Relaxed crystal structures

Ca2Ni3O8 (C2/m), relaxed in r2SCAN+U+rVV10:
{"group": "C2/m", "cell": {"a": 10.858, "b": 5.707, "c": 4.863, "beta": 109.29}, "sites": [["Ca", "4i", 0.2763, 0, 0.8329], ["Ni", "2a", 0, 0, 0], ["Ni", "4h", 0, 0.2529, 0.5], ["O", "4i", 0.0949, 0, 0.3995], ["O", "4i", 0.3982, 0, 0.5377], ["O", "8j", 0.0988, 0.2237, 0.8894]]}

CaNi(CO3)2 (R-3), relaxed in r2SCAN+U+rVV10:
{"group": "R-3", "cell": {"a": 4.777, "c": 15.771}, "sites": [["Ca", "3a", 0, 0, 0], ["Ni", "3b", 0, 0, 0.5], ["C", "6c", 0, 0, 0.2413], ["O", "18f", 0.2531, -0.0295, 0.2429]]}

Ni(NO3)2 (R-3), relaxed in r2SCAN+U+rVV10:
{"group": "R-3", "cell": {"a": 10.273, "c": 12.615}, "sites": [["Ni", "3a", 0, 0, 0], ["Ni", "9e", 0.5, 0, 0], ["N", "6c", 0, 0, 0.3332], ["N", "18f", 0.9425, 0.3786, 0.2165], ["O", "18f", 0.1254, 0.1169, 0.3332], ["O", "18f", 0.9569, 0.3013, 0.287], ["O", "18f", 0.8358, 0.4043, 0.2198], ["O", "18f", 0.0352, 0.4297, 0.1421]]}

Ni(NO3)2 (P21/c), relaxed in r2SCAN+U+rVV10:
{"group": "P2_1/c", "cell": {"a": 4.641, "b": 4.938, "c": 16.004, "beta": 89.68}, "sites": [["Ni", "4e", 0.2473, 0.0103, 0.1259], ["N", "4e", 0.2489, 0.2327, 0.9565], ["N", "4e", 0.7499, 0.2642, 0.2059], ["O", "4e", 0.1078, 0.234, 0.8901], ["O", "4e", 0.5183, 0.2339, 0.9542], ["O", "4e", 0.1196, 0.2354, 0.0253], ["O", "4e", 0.6156, 0.2337, 0.139], ["O", "4e", 0.0193, 0.2573, 0.2058], ["O", "4e", 0.614, 0.3032, 0.2723]]}

Ni(NO3)2 (P-3), relaxed in r2SCAN+U+rVV10:
{"group": "P-3", "cell": {"a": 4.654, "c": 4.86}, "sites": [["Ni", "1a", 0, 0, 0], ["N", "2d", "2/3", "1/3", 0.2357], ["O", "6g", 0.3936, 0.069, 0.2375]]}

Ni(NO3)2 (R-3), relaxed in r2SCAN+U+rVV10:
{"group": "R-3", "cell": {"a": 12.804, "c": 6.649}, "sites": [["Ni", "9e", 0.5, 0, 0], ["N", "18f", 0.7116, 0.172, 0.0495], ["O", "18f", 0.8117, 0.2466, 0.0973], ["O", "18f", 0.6174, 0.1538, 0.1408], ["O", "18f", 0.6901, 0.1007, 0.8947]]}

Ni(NO3)2 (P-1), relaxed in r2SCAN+U+rVV10:
{"group": "P-1", "cell": {"a": 8.048, "b": 8.027, "c": 8.247, "alpha": 93.61, "beta": 67.88, "gamma": 119.48}, "sites": [["Ni", "1a", 0, 0, 0], ["Ni", "1b", 0, 0, 0.5], ["Ni", "2i", 0.672, 0.333, -0.0081], ["N", "2i", 0.2582, 0.3083, 0.1637], ["N", "2i", 0.9245, 0.6387, 0.1469], ["N", "2i", 0.599, 0.9761, 0.1469], ["N", "2i", 0.3387, 0.1865, 0.5043], ["O", "2i", 0.1509, 0.1235, 0.1834], ["O", "2i", 0.4415, 0.3903, 0.1478], ["O", "2i", 0.1736, 0.4032, 0.1657], ["O", "2i", 0.8344, 0.4602, 0.1472], ["O", "2i", 0.0966, 0.7242, 0.1599], ["O", "2i", 0.8403, 0.7314, 0.1364], ["O", "2i", 0.5064, 0.7971, 0.1481], ["O", "2i", 0.7766, 0.0604, 0.1491], ["O", "2i", 0.5142, 0.0707, 0.146], ["O", "2i", 0.5084, 0.2813, 0.5055], ["O", "2i", 0.2215, 0.2571, 0.5136], ["O", "2i", 0.2531, 1.0044, 0.494]]}

Ni4(NO2)(NO3)7 (P1), relaxed in r2SCAN+U+rVV10:
{"group": "P1", "cell": {"a": 4.638, "b": 4.987, "c": 15.696, "alpha": 92.58, "beta": 89.72, "gamma": 89.5}, "sites": [["Ni", "1a", 0.2473, 0.0103, 0.1259], ["Ni", "1a", 0.7507, 0.4513, 0.3544], ["Ni", "1a", 0.7574, 0.9828, 0.8689], ["Ni", "1a", 0.2518, 0.4481, 0.6162], ["N", "1a", 0.2523, 0.2307, 0.9554], ["N", "1a", 0.7513, 0.6775, 0.5327], ["N", "1a", 0.754, 0.7717, 0.0391], ["N", "1a", 0.2544, 0.2107, 0.4414], ["N", "1a", 0.7618, 0.2747, 0.2223], ["N", "1a", 0.2441, 0.7262, 0.2872], ["N", "1a", 0.2558, 0.7191, 0.7872], ["N", "1a", 0.7559, 0.2057, 0.6975], ["O", "1a", 0.1104, 0.2274, 0.8877], ["O", "1a", 0.8937, 0.687, 0.6004], ["O", "1a", 0.8929, 0.7721, 0.107], ["O", "1a", 0.1072, 0.2048, 0.3748], ["O", "1a", 0.5219, 0.2322, 0.9527], ["O", "1a", 0.4817, 0.6807, 0.5355], ["O", "1a", 0.4842, 0.7741, 0.0408], ["O", "1a", 0.5242, 0.2075, 0.4359], ["O", "1a", 0.124, 0.2378, 0.026], ["O", "1a", 0.879, 0.6704, 0.4624], ["O", "1a", 0.8853, 0.7648, 0.9691], ["O", "1a", 0.1324, 0.2122, 0.5126], ["O", "1a", 0.6059, 0.2381, 0.1591], ["O", "1a", 0.3772, 0.6569, 0.352], ["O", "1a", 0.3897, 0.7608, 0.8553], ["O", "1a", 0.6218, 0.2267, 0.6291], ["O", "1a", 0.027, 0.2432, 0.2103], ["O", "1a", 0.9755, 0.7334, 0.2879], ["O", "1a", 0.9861, 0.7271, 0.787], ["O", "1a", 0.0254, 0.2135, 0.6977], ["O", "1a", 0.3849, 0.7894, 0.2234], ["O", "1a", 0.3921, 0.6676, 0.7196], ["O", "1a", 0.6194, 0.1755, 0.7651]]}

Ni(NO3)2 (P-1), relaxed in r2SCAN+U+rVV10:
{"group": "P-1", "cell": {"a": 4.582, "b": 6.322, "c": 14.11, "alpha": 73.45, "beta": 86.38, "gamma": 98.22}, "sites": [["Ni", "1a", 0, 0, 0], ["Ni", "1g", 0, 0.5, 0.5], ["Ni", "2i", 0.4845, 0.1627, 0.258], ["N", "2i", 0.5426, 0.244, 0.0421], ["N", "2i", 1.0196, 0.4042, 0.3041], ["N", "2i", 0.055, 0.0782, 0.7874], ["N", "2i", 0.6048, 0.8305, 0.4359], ["O", "2i", 0.4058, 0.2013, 0.9739], ["O", "2i", 0.8155, 0.2438, 0.0399], ["O", "2i", 0.4074, 0.2922, 0.1112], ["O", "2i", 0.8911, 0.3616, 0.2341], ["O", "2i", 0.2843, 0.3826, 0.311], ["O", "2i", 0.8814, 0.4745, 0.3651], ["O", "2i", 0.9194, 0.0371, 0.7188], ["O", "2i", 0.3277, 0.0769, 0.7858], ["O", "2i", 0.9189, 0.1268, 0.8559], ["O", "2i", 0.4135, 0.6791, 0.4271], ["O", "2i", 0.8326, 0.7892, 0.4771], ["O", "2i", 0.5805, 1.033, 0.4008]]}

Ni(NO3)2 (P-1), relaxed in r2SCAN+U+rVV10:
{"group": "P-1", "cell": {"a": 4.592, "b": 9.83, "c": 10.236, "alpha": 65.3, "beta": 98.13, "gamma": 81.77}, "sites": [["Ni", "2i", 0.2767, 0.0812, 0.1538], ["Ni", "2i", 0.2279, 0.6507, 0.5891], ["N", "2i", 0.7212, 0.2615, 0.1673], ["N", "2i", 0.1756, 0.0978, 0.8613], ["N", "2i", 0.6508, 0.8758, 0.4474], ["N", "2i", 0.1895, 0.5493, 0.3521], ["O", "2i", 0.5741, 0.2189, 0.0842], ["O", "2i", 0, 0.247, 0.1808], ["O", "2i", 0.5845, 0.3227, 0.2335], ["O", "2i", 0.0224, 0.0541, 0.7817], ["O", "2i", 0.447, 0.0967, 0.8584], ["O", "2i", 0.0551, 0.1471, 0.9403], ["O", "2i", 0.5222, 0.7686, 0.4646], ["O", "2i", 0.9204, 0.8521, 0.5095], ["O", "2i", 0.5156, 0.0129, 0.3635], ["O", "2i", 0.0551, 0.4739, 0.3012], ["O", "2i", 0.4614, 0.5477, 0.3503], ["O", "2i", 0.0499, 0.6289, 0.4021]]}

Ni(NO3)2 (P-1), relaxed in PBEsol:
{"group": "P-1", "cell": {"a": 4.588, "b": 10.469, "c": 10.557, "alpha": 75.5, "beta": 96.72, "gamma": 81.87}, "sites": [["Ni", "2i", 0.2883, 0.0363, 0.18], ["Ni", "2i", 0.2067, 0.6759, 0.5492], ["N", "2i", 0.7572, 0.1887, 0.2358], ["N", "2i", 0.1846, 0.1012, 0.8912], ["N", "2i", 0.6355, 0.8525, 0.4269], ["N", "2i", 0.2119, 0.4995, 0.3741], ["O", "2i", 0.6079, 0.15, 0.1497], ["O", "2i", 0.0364, 0.1719, 0.2467], ["O", "2i", 0.6242, 0.2474, 0.3083], ["O", "2i", 0.0155, 0.0855, 0.7957], ["O", "2i", 0.4567, 0.1009, 0.8849], ["O", "2i", 0.0804, 0.1201, 0.9912], ["O", "2i", 0.5162, 0.7511, 0.4351], ["O", "2i", 0.9063, 0.8428, 0.4729], ["O", "2i", 0.4939, -0.031, 0.3702], ["O", "2i", 0.0854, 0.4096, 0.3443], ["O", "2i", 0.4868, 0.494, 0.3735], ["O", "2i", 0.0619, 0.5962, 0.4019]]}

Ni(NO3)2 (P-1), relaxed in r2SCAN+U+rVV10:
{"group": "P-1", "cell": {"a": 4.558, "b": 10.031, "c": 6.543, "alpha": 75.11, "beta": 81.36, "gamma": 82.1}, "sites": [["Ni", "1a", 0, 0, 0], ["Ni", "2i", 0.6703, 0.6721, 0.6168], ["N", "2i", 0.4357, 0.1797, 0.0396], ["N", "2i", 0.1874, 0.8586, 0.4169], ["N", "2i", 0.7912, 0.5116, 0.2861], ["O", "2i", 0.3437, 0.1215, 0.917], ["O", "2i", 0.7067, 0.1655, 0.0605], ["O", "2i", 0.2549, 0.2561, 0.1342], ["O", "2i", 0.0563, 0.754, 0.4378], ["O", "2i", 0.4182, 0.8519, 0.5023], ["O", "2i", 0.0963, 0.9739, 0.3041], ["O", "2i", 0.6903, 0.4241, 0.2169], ["O", "2i", 0.066, 0.5089, 0.2856], ["O", "2i", 0.6168, 0.6036, 0.3525]]}
